Relaxed surfaces of Ge9Se2 (P-3m1)

Miller indices refer to the conventional cell with roughly a = 4.0 Å, c = 18.5 Å. A slab's termination, or an adsorbate's site, needn't be the most stable one. Unless it was free, the lattice is the bulk crystal's, which may come from another functional.

A (21-30) slab (108 Ge and 24 Se atoms), relaxed in r2SCAN+rVV10:
132
Lattice="10.6606 0 0 0 18.3089 0 0 0 29.2873" pbc="T T F"
Se 0.268 16.078 6.554
Ge 10.568 4.541 7.106
Ge 3.137 7.552 7.1
Ge 5.332 13.644 7.319
Ge 5.486 3.963 7.399
Ge 3.349 0.267 7.501
Ge 0.788 6.754 7.608
Ge 10.197 14.144 7.554
Se 5.554 1.519 7.765
Ge 3.059 9.887 7.93
Ge 8.047 4.592 8.094
Se 7.477 16.643 8.119
Ge 4.978 11.363 8.231
Ge 9.82 17.547 8.239
Ge 7.661 14.283 8.319
Ge 9.726 10.635 8.385
Ge 7.85 6.891 8.765
Ge 9.882 8.194 8.773
Se 1.637 1.514 8.966
Ge 1.543 3.988 9.009
Ge 1.436 13.533 9.117
Ge 1.367 11.09 9.258
Ge 3.805 14.435 9.313
Ge 3.953 4.653 9.384
Se 3.919 16.884 9.451
Ge 3.781 7.144 9.56
Ge 6.29 0.181 9.948
Ge 6.063 7.935 10.037
Ge 6.167 10.383 10.109
Se 8.537 1.546 10.301
Ge 8.448 3.949 10.47
Ge 8.464 11.203 10.459
Se 0.011 16.77 10.512
Ge 8.343 13.642 10.577
Ge 0.097 4.643 10.913
Ge 0.025 7.112 10.92
Ge 10.645 14.403 10.93
Ge 2.342 0.154 11.157
Ge 2.308 7.922 11.38
Ge 2.271 10.369 11.432
Se 4.618 1.492 11.737
Ge 4.548 3.896 11.691
Ge 4.483 13.712 11.662
Ge 4.543 11.242 11.794
Ge 6.852 4.652 12.193
Ge 6.866 7.105 12.238
Ge 6.772 14.471 12.236
Se 6.82 16.841 12.231
Ge 9.138 0.198 12.554
Ge 9.153 7.916 12.682
Ge 9.135 10.371 12.664
Se 0.817 1.542 13.009
Ge 0.807 3.934 13.119
Ge 0.731 11.229 13.151
Ge 0.726 13.704 13.163
Se 2.996 16.819 13.43
Ge 3.025 14.453 13.512
Ge 3.099 4.633 13.558
Ge 3.072 7.084 13.555
Ge 5.334 7.944 13.974
Ge 5.324 10.409 13.992
Ge 5.288 18.178 13.975
Se 7.665 1.464 14.35
Ge 7.664 3.839 14.366
Ge 7.614 11.205 14.412
Ge 7.577 13.659 14.413
Ge 9.937 4.65 14.875
Ge 9.9 7.104 14.876
Ge 9.85 14.47 14.921
Se 9.849 16.845 14.938
Ge 1.565 0.131 15.312
Ge 1.529 7.9 15.296
Ge 1.519 10.365 15.313
Ge 3.782 11.225 15.732
Ge 3.754 13.676 15.729
Ge 3.828 3.855 15.775
Se 3.857 1.49 15.858
Ge 6.127 4.605 16.125
Ge 6.122 7.08 16.136
Ge 6.046 14.375 16.168
Se 6.036 16.767 16.278
Ge 8.379 7.938 16.623
Ge 8.361 10.393 16.606
Ge 8.376 18.111 16.734
Ge 10.648 11.204 17.049
Se 0.033 1.467 17.056
Ge 0.082 3.838 17.051
Ge 0.002 13.657 17.094
Ge 2.311 7.067 17.493
Ge 2.371 4.597 17.625
Ge 2.305 14.413 17.597
Se 2.235 16.817 17.55
Ge 4.582 7.94 17.856
Ge 4.545 10.387 17.907
Ge 4.512 18.155 18.131
Ge 6.869 3.906 18.357
Ge 6.828 11.197 18.367
Ge 6.757 13.666 18.374
Ge 9.171 4.667 18.71
Se 6.842 1.538 18.775
Ge 9.05 7.106 18.828
Ge 9.066 14.36 18.817
Se 8.977 16.763 18.987
Ge 0.686 7.926 19.178
Ge 0.79 10.374 19.25
Ge 0.563 18.128 19.339
Ge 3.072 11.165 19.727
Se 2.934 1.425 19.837
Ge 2.9 13.655 19.903
Ge 3.048 3.874 19.974
Ge 5.486 7.218 20.029
Ge 5.417 4.776 20.17
Ge 5.311 14.321 20.278
Se 5.216 16.795 20.321
Ge 7.632 10.115 20.515
Ge 9.664 11.418 20.523
Ge 7.788 7.674 20.902
Ge 7.694 0.762 21.048
Ge 9.853 4.026 20.968
Ge 1.875 6.945 21.057
Se 10.037 1.666 21.169
Ge 9.467 13.717 21.193
Ge 3.794 8.422 21.358
Se 1.299 16.79 21.522
Ge 7.317 4.165 21.733
Ge 6.065 11.555 21.679
Ge 3.504 18.042 21.787
Ge 1.367 14.346 21.889
Ge 1.522 4.665 21.968
Ge 3.716 10.757 22.187
Ge 6.946 13.768 22.181
Se 6.585 2.231 22.734
